Relaxed structures: P63/mmc Ti2AlN(0001) on P63/mmc VP(10-10)

12 cells of Ti2AlN(0001) on 5 of VP(10-10), with [11-20] along [0001]; the film is strained by +4.1% and +1.5% in the plane and −1.4% along its normal. The learned potential PET-MAD placed the film on the substrate, for up to three pairs of terminations. DFT then relaxed up to 6 Å on each side of the interface, with the rest of the substrate held and the rest of the film rigid, and the same atoms of each slab alone.

The interface (24 Al, 24 N, 50 P, 48 Ti and 50 V atoms), relaxed in r2SCAN+rVV10:
196
Lattice="0 6.1953 0 -15.6864 0 0 0 0 40.32" pbc="T T F"
P -14.121 1.548 7.441
P -10.984 1.548 7.441
P -7.847 1.548 7.441
P -4.709 1.548 7.441
P -1.572 1.548 7.441
V -12.554 0.105 8.507
V -9.416 0.105 8.507
V -6.279 0.105 8.507
V -3.142 0.105 8.507
V -0.005 0.105 8.507
V -12.553 2.99 8.508
V -9.415 2.99 8.508
V -6.278 2.99 8.508
V -3.141 2.99 8.508
V -0.004 2.99 8.508
P -14.12 4.646 9.189
P -10.982 4.646 9.189
P -7.845 4.646 9.189
P -4.708 4.646 9.189
P -1.571 4.646 9.189
P -12.549 1.548 10.272
P -9.412 1.548 10.272
P -6.274 1.548 10.272
P -3.137 1.548 10.272
P 0 1.548 10.272
V -14.119 3.119 11.105
V -10.982 3.119 11.105
V -7.845 3.119 11.105
V -4.707 3.119 11.105
V -1.57 3.119 11.105
V -14.12 6.171 11.104
V -10.982 6.171 11.104
V -7.845 6.171 11.104
V -4.708 6.171 11.104
V -1.571 6.171 11.104
P -12.55 4.646 12.007
P -9.412 4.646 12.007
P -6.275 4.646 12.007
P -3.138 4.646 12.007
P -0.001 4.646 12.007
P -14.118 1.549 12.9
P -10.98 1.549 12.9
P -7.843 1.549 12.9
P -4.706 1.549 12.9
P -1.569 1.549 12.9
V -12.549 0 13.806
V -9.412 0 13.806
V -6.274 0 13.806
V -3.137 0 13.806
V 0 0 13.806
V -12.549 3.098 13.806
V -9.412 3.098 13.806
V -6.274 3.098 13.806
V -3.137 3.098 13.806
V 0 3.098 13.806
P -14.118 4.646 14.711
P -10.98 4.646 14.711
P -7.843 4.646 14.711
P -4.706 4.646 14.711
P -1.569 4.646 14.711
P -12.551 1.549 15.602
P -9.4 1.549 15.61
P -6.28 1.549 15.633
P -3.142 1.549 15.63
P -0.013 1.549 15.607
V -14.144 0.008 16.495
V -10.957 0.007 16.494
V -7.859 0.006 16.545
V -4.713 0.005 16.521
V -1.559 0.005 16.534
V -14.145 3.09 16.495
V -10.956 3.091 16.494
V -7.859 3.092 16.545
V -4.713 3.092 16.522
V -1.559 3.093 16.534
P -12.551 4.646 17.293
P -6.304 4.646 17.393
P -3.12 4.646 17.369
P -15.681 4.647 17.457
P -9.421 4.647 17.469
P -14.231 1.551 18.34
P -10.908 1.551 18.337
P -7.884 1.549 18.387
P -4.715 1.55 18.45
P -1.526 1.549 18.364
V -12.57 0.066 18.998
V -12.57 3.033 19.004
V -6.291 3.112 19.235
V -3.113 3.101 19.193
V -6.287 6.182 19.232
V -3.117 6.191 19.189
V -15.677 3.129 19.268
V -9.46 3.115 19.286
V -15.674 6.167 19.267
V -9.464 6.181 19.285
P -4.696 4.645 19.578
P -13.903 4.649 20.013
P -11.192 4.648 19.997
P -7.89 4.651 20.108
P -1.569 4.651 20.075
Ti -4.697 1.56 21.625
Ti -15.11 1.561 21.753
Ti -9.876 1.56 21.812
Ti -12.508 3.202 21.783
Ti -4.66 4.659 21.846
Ti -12.508 6.111 21.78
Ti -7.308 0.032 21.86
Ti -2.033 0.013 21.861
Ti -7.308 3.087 21.866
Ti -2.033 3.107 21.867
Ti -15.244 4.657 21.899
Ti -9.796 4.657 21.887
N -14.251 0.009 22.933
N -3.804 0.035 22.921
N -11.644 1.56 22.862
N -6.39 1.559 22.931
N -1.157 1.56 22.92
N -14.251 3.11 22.934
N -3.805 3.086 22.923
N -9.026 0.029 23.008
N -9.027 3.09 23.01
N -11.643 4.657 23.037
N -6.425 4.658 22.965
N -1.229 4.658 23.088
Ti -10.785 0.028 24.079
Ti -5.527 0.034 24.078
Ti -0.306 0.033 24.099
Ti -13.377 1.559 24.052
Ti -8.142 1.559 24.11
Ti -2.947 1.56 24.07
Ti -10.785 3.092 24.08
Ti -5.526 3.087 24.079
Ti -0.306 3.087 24.101
Ti -13.398 4.658 24.112
Ti -8.147 4.658 24.143
Ti -2.957 4.658 24.113
Al -12.536 0.011 26.304
Al -7.307 0.011 26.304
Al -2.078 0.011 26.304
Al -15.15 1.56 26.304
Al -9.921 1.56 26.304
Al -4.692 1.56 26.304
Al -12.536 3.108 26.304
Al -7.307 3.108 26.304
Al -2.078 3.108 26.304
Al -15.15 4.657 26.304
Al -9.921 4.657 26.304
Al -4.692 4.657 26.304
Ti -10.787 0.012 28.488
Ti -5.558 0.012 28.488
Ti -0.329 0.012 28.488
Ti -13.401 1.561 28.488
Ti -8.172 1.561 28.488
Ti -2.944 1.561 28.488
Ti -10.787 3.109 28.488
Ti -5.558 3.109 28.488
Ti -0.329 3.109 28.488
Ti -13.401 4.658 28.488
Ti -8.172 4.658 28.488
Ti -2.944 4.658 28.488
N -14.271 0.013 29.611
N -9.042 0.013 29.611
N -3.813 0.013 29.611
N -11.656 1.562 29.611
N -6.428 1.562 29.611
N -1.199 1.562 29.611
N -14.271 3.111 29.611
N -9.042 3.111 29.611
N -3.813 3.111 29.611
N -11.656 4.66 29.611
N -6.428 4.66 29.611
N -1.199 4.66 29.611
Ti -12.526 0.012 30.756
Ti -7.297 0.012 30.756
Ti -2.068 0.012 30.756
Ti -15.14 1.56 30.756
Ti -9.911 1.56 30.756
Ti -4.682 1.56 30.756
Ti -12.526 3.109 30.756
Ti -7.297 3.109 30.756
Ti -2.068 3.109 30.756
Ti -15.14 4.658 30.756
Ti -9.911 4.658 30.756
Ti -4.682 4.658 30.756
Al -10.759 0.017 32.962
Al -5.53 0.017 32.962
Al -0.301 0.017 32.962
Al -13.373 1.566 32.962
Al -8.144 1.566 32.962
Al -2.916 1.566 32.962
Al -10.759 3.115 32.962
Al -5.53 3.115 32.962
Al -0.301 3.115 32.962
Al -13.373 4.664 32.962
Al -8.144 4.664 32.962
Al -2.916 4.664 32.962

The strained slab of P63/mmc Ti2AlN(0001) alone (24 Al, 24 N and 48 Ti atoms), relaxed in r2SCAN+rVV10:
96
Lattice="0 6.1953 0 -15.6864 0 0 0 0 25.6" pbc="T T F"
Ti -12.529 0.012 7.232
Ti -7.3 0.012 7.232
Ti -2.071 0.012 7.232
Ti -15.143 1.56 7.232
Ti -9.915 1.56 7.232
Ti -4.686 1.56 7.232
Ti -12.529 3.109 7.232
Ti -7.3 3.109 7.232
Ti -2.072 3.109 7.232
Ti -15.143 4.658 7.232
Ti -9.915 4.658 7.232
Ti -4.686 4.658 7.232
N -14.27 0.012 8.322
N -9.041 0.012 8.323
N -3.812 0.012 8.323
N -11.655 1.561 8.323
N -6.427 1.56 8.322
N -1.198 1.561 8.323
N -14.27 3.109 8.322
N -9.041 3.109 8.322
N -3.812 3.109 8.323
N -11.655 4.658 8.323
N -6.427 4.658 8.323
N -1.198 4.658 8.322
Ti -10.781 0.012 9.461
Ti -5.552 0.012 9.461
Ti -0.324 0.012 9.461
Ti -13.396 1.561 9.461
Ti -8.167 1.561 9.461
Ti -2.938 1.561 9.461
Ti -10.781 3.109 9.461
Ti -5.552 3.109 9.461
Ti -0.324 3.109 9.461
Ti -13.396 4.658 9.461
Ti -8.167 4.658 9.461
Ti -2.938 4.658 9.461
Al -12.543 0.012 11.682
Al -7.314 0.012 11.682
Al -2.086 0.012 11.682
Al -15.158 1.561 11.682
Al -9.929 1.561 11.682
Al -4.7 1.561 11.682
Al -12.543 3.109 11.682
Al -7.314 3.109 11.682
Al -2.086 3.109 11.682
Al -15.158 4.658 11.682
Al -9.929 4.658 11.682
Al -4.7 4.658 11.682
Ti -10.794 0.013 13.866
Ti -5.566 0.013 13.866
Ti -0.337 0.013 13.866
Ti -13.409 1.562 13.866
Ti -8.18 1.562 13.866
Ti -2.951 1.562 13.866
Ti -10.794 3.11 13.866
Ti -5.566 3.11 13.866
Ti -0.337 3.11 13.866
Ti -13.409 4.659 13.866
Ti -8.18 4.659 13.866
Ti -2.951 4.659 13.866
N -14.278 0.014 14.989
N -9.05 0.014 14.989
N -3.821 0.014 14.989
N -11.664 1.563 14.989
N -6.435 1.563 14.989
N -1.206 1.563 14.989
N -14.278 3.112 14.989
N -9.05 3.112 14.989
N -3.821 3.112 14.989
N -11.664 4.661 14.989
N -6.435 4.661 14.989
N -1.206 4.661 14.989
Ti -12.533 0.013 16.134
Ti -7.304 0.013 16.134
Ti -2.076 0.013 16.134
Ti -15.148 1.561 16.134
Ti -9.919 1.561 16.134
Ti -4.69 1.561 16.134
Ti -12.533 3.11 16.134
Ti -7.304 3.11 16.134
Ti -2.076 3.11 16.134
Ti -15.148 4.659 16.134
Ti -9.919 4.659 16.134
Ti -4.69 4.659 16.134
Al -10.766 0.018 18.34
Al -5.538 0.018 18.34
Al -0.309 0.018 18.34
Al -13.381 1.567 18.34
Al -8.152 1.567 18.34
Al -2.923 1.567 18.34
Al -10.766 3.116 18.34
Al -5.538 3.116 18.34
Al -0.309 3.116 18.34
Al -13.381 4.665 18.34
Al -8.152 4.665 18.34
Al -2.923 4.665 18.34
